Relaxed structures from a DFT study of BO adsorbed on Ir(111)

They can include metastable forms and reference structures, such as a clean host or a free molecule. Learned potentials proposed many of the starting structures, and made any amorphous part.

A slab (BIr96O), relaxed in rev-vdW-DF2 with the first 64 atoms held:
98
Lattice="10.9144 0 0 -5.4572 9.4522 0 0 0 27.5" pbc="T T F"
Ir 1.364 0.788 6
Ir 4.093 0.788 6
Ir 6.822 0.788 6
Ir 9.55 0.788 6
Ir 0 3.151 6
Ir 2.729 3.151 6
Ir 5.457 3.151 6
Ir 8.186 3.151 6
Ir -1.364 5.514 6
Ir 1.364 5.514 6
Ir 4.093 5.514 6
Ir 6.822 5.514 6
Ir -2.729 7.877 6
Ir 0 7.877 6
Ir 2.729 7.877 6
Ir 5.457 7.877 6
Ir 0 0 8.228
Ir 2.729 0 8.228
Ir 5.457 0 8.228
Ir 8.186 0 8.228
Ir -1.364 2.363 8.228
Ir 1.364 2.363 8.228
Ir 4.093 2.363 8.228
Ir 6.822 2.363 8.228
Ir -2.729 4.726 8.228
Ir 0 4.726 8.228
Ir 2.729 4.726 8.228
Ir 5.457 4.726 8.228
Ir -4.093 7.089 8.228
Ir -1.364 7.089 8.228
Ir 1.364 7.089 8.228
Ir 4.093 7.089 8.228
Ir 0 1.575 10.456
Ir 2.729 1.575 10.456
Ir 5.457 1.575 10.456
Ir 8.186 1.575 10.456
Ir -1.364 3.938 10.456
Ir 1.364 3.938 10.456
Ir 4.093 3.938 10.456
Ir 6.822 3.938 10.456
Ir -2.729 6.301 10.456
Ir 0 6.301 10.456
Ir 2.729 6.301 10.456
Ir 5.457 6.301 10.456
Ir -4.093 8.665 10.456
Ir -1.364 8.665 10.456
Ir 1.364 8.665 10.456
Ir 4.093 8.665 10.456
Ir 1.364 0.788 12.684
Ir 4.093 0.788 12.684
Ir 6.822 0.788 12.684
Ir 9.55 0.788 12.684
Ir 0 3.151 12.684
Ir 2.729 3.151 12.684
Ir 5.457 3.151 12.684
Ir 8.186 3.151 12.684
Ir -1.364 5.514 12.684
Ir 1.364 5.514 12.684
Ir 4.093 5.514 12.684
Ir 6.822 5.514 12.684
Ir -2.729 7.877 12.684
Ir 0 7.877 12.684
Ir 2.729 7.877 12.684
Ir 5.457 7.877 12.684
Ir 0.001 0.002 14.899
Ir 8.197 0.001 14.902
Ir -1.361 2.361 14.913
Ir 1.363 2.361 14.899
Ir 4.097 2.36 14.902
Ir 6.83 2.363 14.899
Ir -2.724 4.719 14.899
Ir 0.005 4.716 14.902
Ir 2.732 4.723 14.9
Ir 5.461 4.724 14.902
Ir -4.088 7.088 14.902
Ir -1.359 7.085 14.898
Ir 1.368 7.087 14.901
Ir 4.097 7.088 14.9
Ir -2.724 9.45 14.899
Ir 0.006 9.45 14.898
Ir 0.051 1.546 17.129
Ir 2.745 1.567 17.082
Ir 5.471 1.564 17.081
Ir 8.166 1.552 17.127
Ir 1.398 3.941 17.079
Ir 4.105 3.931 17.083
Ir 6.811 3.944 17.079
Ir -1.354 3.968 17.127
Ir -2.712 6.296 17.081
Ir 0.013 6.296 17.082
Ir 2.741 6.294 17.082
Ir 5.469 6.295 17.083
Ir 4.108 8.634 17.079
Ir -4.077 8.655 17.082
Ir -1.35 8.656 17.08
Ir 1.375 8.656 17.082
B -1.35 2.353 18.665
O -1.341 2.352 19.911

A slab (BIr96O), relaxed in rev-vdW-DF2 with the first 64 atoms held:
98
Lattice="10.9144 0 0 -5.4572 9.4522 0 0 0 27.5" pbc="T T F"
Ir 1.364 0.788 6
Ir 4.093 0.788 6
Ir 6.822 0.788 6
Ir 9.55 0.788 6
Ir 0 3.151 6
Ir 2.729 3.151 6
Ir 5.457 3.151 6
Ir 8.186 3.151 6
Ir -1.364 5.514 6
Ir 1.364 5.514 6
Ir 4.093 5.514 6
Ir 6.822 5.514 6
Ir -2.729 7.877 6
Ir 0 7.877 6
Ir 2.729 7.877 6
Ir 5.457 7.877 6
Ir 0 0 8.228
Ir 2.729 0 8.228
Ir 5.457 0 8.228
Ir 8.186 0 8.228
Ir -1.364 2.363 8.228
Ir 1.364 2.363 8.228
Ir 4.093 2.363 8.228
Ir 6.822 2.363 8.228
Ir -2.729 4.726 8.228
Ir 0 4.726 8.228
Ir 2.729 4.726 8.228
Ir 5.457 4.726 8.228
Ir -4.093 7.089 8.228
Ir -1.364 7.089 8.228
Ir 1.364 7.089 8.228
Ir 4.093 7.089 8.228
Ir 0 1.575 10.456
Ir 2.729 1.575 10.456
Ir 5.457 1.575 10.456
Ir 8.186 1.575 10.456
Ir -1.364 3.938 10.456
Ir 1.364 3.938 10.456
Ir 4.093 3.938 10.456
Ir 6.822 3.938 10.456
Ir -2.729 6.301 10.456
Ir 0 6.301 10.456
Ir 2.729 6.301 10.456
Ir 5.457 6.301 10.456
Ir -4.093 8.665 10.456
Ir -1.364 8.665 10.456
Ir 1.364 8.665 10.456
Ir 4.093 8.665 10.456
Ir 1.364 0.788 12.684
Ir 4.093 0.788 12.684
Ir 6.822 0.788 12.684
Ir 9.55 0.788 12.684
Ir 0 3.151 12.684
Ir 2.729 3.151 12.684
Ir 5.457 3.151 12.684
Ir 8.186 3.151 12.684
Ir -1.364 5.514 12.684
Ir 1.364 5.514 12.684
Ir 4.093 5.514 12.684
Ir 6.822 5.514 12.684
Ir -2.729 7.877 12.684
Ir 0 7.877 12.684
Ir 2.729 7.877 12.684
Ir 5.457 7.877 12.684
Ir 5.46 0.002 14.895
Ir -1.359 2.362 14.896
Ir 1.368 2.362 14.897
Ir 4.099 2.37 14.898
Ir 6.825 2.367 14.905
Ir -2.726 4.728 14.898
Ir 0.004 4.726 14.898
Ir 2.739 4.73 14.897
Ir 5.462 4.729 14.893
Ir -1.364 7.087 14.904
Ir 1.377 7.088 14.901
Ir 4.103 7.082 14.913
Ir 6.814 7.081 14.908
Ir -2.733 9.444 14.898
Ir 2.743 9.444 14.927
Ir 5.452 9.441 14.921
Ir 0.022 1.596 17.079
Ir 2.743 1.571 17.08
Ir 5.464 1.574 17.081
Ir 8.189 1.595 17.08
Ir -1.351 3.937 17.081
Ir 1.377 3.935 17.081
Ir 4.1 3.924 17.075
Ir 6.832 3.936 17.083
Ir -2.697 6.294 17.086
Ir 0.015 6.297 17.08
Ir 2.705 6.282 17.087
Ir -4.047 8.678 17.077
Ir -1.351 8.664 17.081
Ir 1.351 8.666 17.079
Ir 4.066 8.728 17.14
Ir 5.503 6.262 17.176
B 4.836 7.296 18.742
O 4.322 8.209 19.45

A slab (BIr96O), relaxed in rev-vdW-DF2 with the first 64 atoms held:
98
Lattice="10.9144 0 0 -5.4572 9.4522 0 0 0 27.5" pbc="T T F"
Ir 1.364 0.788 6
Ir 4.093 0.788 6
Ir 6.822 0.788 6
Ir 9.55 0.788 6
Ir 0 3.151 6
Ir 2.729 3.151 6
Ir 5.457 3.151 6
Ir 8.186 3.151 6
Ir -1.364 5.514 6
Ir 1.364 5.514 6
Ir 4.093 5.514 6
Ir 6.822 5.514 6
Ir -2.729 7.877 6
Ir 0 7.877 6
Ir 2.729 7.877 6
Ir 5.457 7.877 6
Ir 0 0 8.228
Ir 2.729 0 8.228
Ir 5.457 0 8.228
Ir 8.186 0 8.228
Ir -1.364 2.363 8.228
Ir 1.364 2.363 8.228
Ir 4.093 2.363 8.228
Ir 6.822 2.363 8.228
Ir -2.729 4.726 8.228
Ir 0 4.726 8.228
Ir 2.729 4.726 8.228
Ir 5.457 4.726 8.228
Ir -4.093 7.089 8.228
Ir -1.364 7.089 8.228
Ir 1.364 7.089 8.228
Ir 4.093 7.089 8.228
Ir 0 1.575 10.456
Ir 2.729 1.575 10.456
Ir 5.457 1.575 10.456
Ir 8.186 1.575 10.456
Ir -1.364 3.938 10.456
Ir 1.364 3.938 10.456
Ir 4.093 3.938 10.456
Ir 6.822 3.938 10.456
Ir -2.729 6.301 10.456
Ir 0 6.301 10.456
Ir 2.729 6.301 10.456
Ir 5.457 6.301 10.456
Ir -4.093 8.665 10.456
Ir -1.364 8.665 10.456
Ir 1.364 8.665 10.456
Ir 4.093 8.665 10.456
Ir 1.364 0.788 12.684
Ir 4.093 0.788 12.684
Ir 6.822 0.788 12.684
Ir 9.55 0.788 12.684
Ir 0 3.151 12.684
Ir 2.729 3.151 12.684
Ir 5.457 3.151 12.684
Ir 8.186 3.151 12.684
Ir -1.364 5.514 12.684
Ir 1.364 5.514 12.684
Ir 4.093 5.514 12.684
Ir 6.822 5.514 12.684
Ir -2.729 7.877 12.684
Ir 0 7.877 12.684
Ir 2.729 7.877 12.684
Ir 5.457 7.877 12.684
Ir -1.362 2.361 14.901
Ir 1.369 2.366 14.894
Ir 4.098 2.36 14.901
Ir 6.828 2.357 14.896
Ir -2.72 4.724 14.896
Ir 0.013 4.736 14.91
Ir 2.735 4.739 14.923
Ir 5.467 4.721 14.9
Ir -4.088 7.087 14.901
Ir -1.359 7.094 14.888
Ir 1.357 7.093 14.91
Ir 4.086 7.077 14.923
Ir -2.723 9.449 14.902
Ir -0.002 9.445 14.888
Ir 2.726 9.436 14.91
Ir 5.457 9.447 14.893
Ir 0.013 1.568 17.08
Ir 2.737 1.57 17.08
Ir 5.479 1.563 17.081
Ir 8.202 1.569 17.082
Ir -1.35 3.928 17.082
Ir 1.378 3.903 17.075
Ir 4.125 3.901 17.081
Ir 6.843 3.926 17.08
Ir 2.821 6.248 17.131
Ir -2.707 6.289 17.081
Ir -0.039 6.277 17.147
Ir 5.506 6.292 17.081
Ir -4.084 8.66 17.08
Ir -1.381 8.674 17.076
Ir 1.366 8.711 17.146
Ir 4.13 8.67 17.075
B 1.357 7.092 18.55
O 2.261 6.573 19.311

A slab (BIr96O), relaxed in rev-vdW-DF2 with the first 64 atoms held:
98
Lattice="10.9144 0 0 -5.4572 9.4522 0 0 0 27.5" pbc="T T F"
Ir 1.364 0.788 6
Ir 4.093 0.788 6
Ir 6.822 0.788 6
Ir 9.55 0.788 6
Ir 0 3.151 6
Ir 2.729 3.151 6
Ir 5.457 3.151 6
Ir 8.186 3.151 6
Ir -1.364 5.514 6
Ir 1.364 5.514 6
Ir 4.093 5.514 6
Ir 6.822 5.514 6
Ir -2.729 7.877 6
Ir 0 7.877 6
Ir 2.729 7.877 6
Ir 5.457 7.877 6
Ir 0 0 8.228
Ir 2.729 0 8.228
Ir 5.457 0 8.228
Ir 8.186 0 8.228
Ir -1.364 2.363 8.228
Ir 1.364 2.363 8.228
Ir 4.093 2.363 8.228
Ir 6.822 2.363 8.228
Ir -2.729 4.726 8.228
Ir 0 4.726 8.228
Ir 2.729 4.726 8.228
Ir 5.457 4.726 8.228
Ir -4.093 7.089 8.228
Ir -1.364 7.089 8.228
Ir 1.364 7.089 8.228
Ir 4.093 7.089 8.228
Ir 0 1.575 10.456
Ir 2.729 1.575 10.456
Ir 5.457 1.575 10.456
Ir 8.186 1.575 10.456
Ir -1.364 3.938 10.456
Ir 1.364 3.938 10.456
Ir 4.093 3.938 10.456
Ir 6.822 3.938 10.456
Ir -2.729 6.301 10.456
Ir 0 6.301 10.456
Ir 2.729 6.301 10.456
Ir 5.457 6.301 10.456
Ir -4.093 8.665 10.456
Ir -1.364 8.665 10.456
Ir 1.364 8.665 10.456
Ir 4.093 8.665 10.456
Ir 1.364 0.788 12.684
Ir 4.093 0.788 12.684
Ir 6.822 0.788 12.684
Ir 9.55 0.788 12.684
Ir 0 3.151 12.684
Ir 2.729 3.151 12.684
Ir 5.457 3.151 12.684
Ir 8.186 3.151 12.684
Ir -1.364 5.514 12.684
Ir 1.364 5.514 12.684
Ir 4.093 5.514 12.684
Ir 6.822 5.514 12.684
Ir -2.729 7.877 12.684
Ir 0 7.877 12.684
Ir 2.729 7.877 12.684
Ir 5.457 7.877 12.684
Ir 5.467 0.002 14.913
Ir -1.361 2.36 14.896
Ir 1.372 2.36 14.902
Ir 4.093 2.363 14.887
Ir 6.825 2.354 14.913
Ir -2.725 4.719 14.903
Ir 0.006 4.723 14.902
Ir 2.735 4.722 14.902
Ir 5.463 4.719 14.902
Ir -4.087 7.086 14.897
Ir -1.356 7.09 14.903
Ir 1.368 7.088 14.896
Ir 4.096 7.087 14.901
Ir -5.454 9.451 14.901
Ir -2.72 9.45 14.902
Ir 2.731 9.451 14.91
Ir 0.018 1.567 17.08
Ir 2.745 1.567 17.08
Ir 5.454 1.577 17.139
Ir 8.233 1.577 17.116
Ir -1.346 3.931 17.081
Ir 1.38 3.929 17.084
Ir 4.108 3.928 17.079
Ir 6.837 3.952 17.086
Ir -2.713 6.292 17.083
Ir 0.015 6.289 17.081
Ir 2.744 6.29 17.08
Ir 5.473 6.293 17.081
Ir -1.368 8.644 17.086
Ir 1.387 8.622 17.116
Ir 4.126 8.645 17.085
Ir -4.078 8.655 17.081
B 6.695 0.861 18.715
O 6.945 0.711 19.924

A slab (BIr96O), relaxed in rev-vdW-DF2 with the first 64 atoms held:
98
Lattice="10.9144 0 0 -5.4572 9.4522 0 0 0 27.5" pbc="T T F"
Ir 1.364 0.788 6
Ir 4.093 0.788 6
Ir 6.822 0.788 6
Ir 9.55 0.788 6
Ir 0 3.151 6
Ir 2.729 3.151 6
Ir 5.457 3.151 6
Ir 8.186 3.151 6
Ir -1.364 5.514 6
Ir 1.364 5.514 6
Ir 4.093 5.514 6
Ir 6.822 5.514 6
Ir -2.729 7.877 6
Ir 0 7.877 6
Ir 2.729 7.877 6
Ir 5.457 7.877 6
Ir 0 0 8.228
Ir 2.729 0 8.228
Ir 5.457 0 8.228
Ir 8.186 0 8.228
Ir -1.364 2.363 8.228
Ir 1.364 2.363 8.228
Ir 4.093 2.363 8.228
Ir 6.822 2.363 8.228
Ir -2.729 4.726 8.228
Ir 0 4.726 8.228
Ir 2.729 4.726 8.228
Ir 5.457 4.726 8.228
Ir -4.093 7.089 8.228
Ir -1.364 7.089 8.228
Ir 1.364 7.089 8.228
Ir 4.093 7.089 8.228
Ir 0 1.575 10.456
Ir 2.729 1.575 10.456
Ir 5.457 1.575 10.456
Ir 8.186 1.575 10.456
Ir -1.364 3.938 10.456
Ir 1.364 3.938 10.456
Ir 4.093 3.938 10.456
Ir 6.822 3.938 10.456
Ir -2.729 6.301 10.456
Ir 0 6.301 10.456
Ir 2.729 6.301 10.456
Ir 5.457 6.301 10.456
Ir -4.093 8.665 10.456
Ir -1.364 8.665 10.456
Ir 1.364 8.665 10.456
Ir 4.093 8.665 10.456
Ir 1.364 0.788 12.684
Ir 4.093 0.788 12.684
Ir 6.822 0.788 12.684
Ir 9.55 0.788 12.684
Ir 0 3.151 12.684
Ir 2.729 3.151 12.684
Ir 5.457 3.151 12.684
Ir 8.186 3.151 12.684
Ir -1.364 5.514 12.684
Ir 1.364 5.514 12.684
Ir 4.093 5.514 12.684
Ir 6.822 5.514 12.684
Ir -2.729 7.877 12.684
Ir 0 7.877 12.684
Ir 2.729 7.877 12.684
Ir 5.457 7.877 12.684
Ir -1.359 2.36 14.897
Ir 1.372 2.364 14.903
Ir 4.096 2.362 14.895
Ir 6.824 2.361 14.901
Ir -2.725 4.725 14.901
Ir 0.009 4.724 14.902
Ir 2.738 4.729 14.913
Ir 5.459 4.725 14.91
Ir -4.09 7.087 14.896
Ir -1.358 7.086 14.902
Ir 1.364 7.089 14.887
Ir 4.096 7.08 14.913
Ir -5.454 9.445 14.903
Ir -2.723 9.449 14.902
Ir 0.006 9.448 14.902
Ir 2.735 9.445 14.902
Ir 0.016 1.566 17.083
Ir 2.744 1.563 17.081
Ir 5.473 1.564 17.08
Ir 8.201 1.567 17.081
Ir -1.349 3.93 17.081
Ir 1.36 3.918 17.086
Ir 4.115 3.897 17.116
Ir 6.855 3.919 17.085
Ir -2.711 6.294 17.08
Ir 0.016 6.293 17.079
Ir 2.725 6.304 17.139
Ir 5.504 6.303 17.116
Ir -4.075 8.657 17.081
Ir -1.349 8.656 17.084
Ir 1.38 8.655 17.079
Ir 4.108 8.679 17.086
B 3.968 5.585 18.716
O 4.214 5.44 19.926
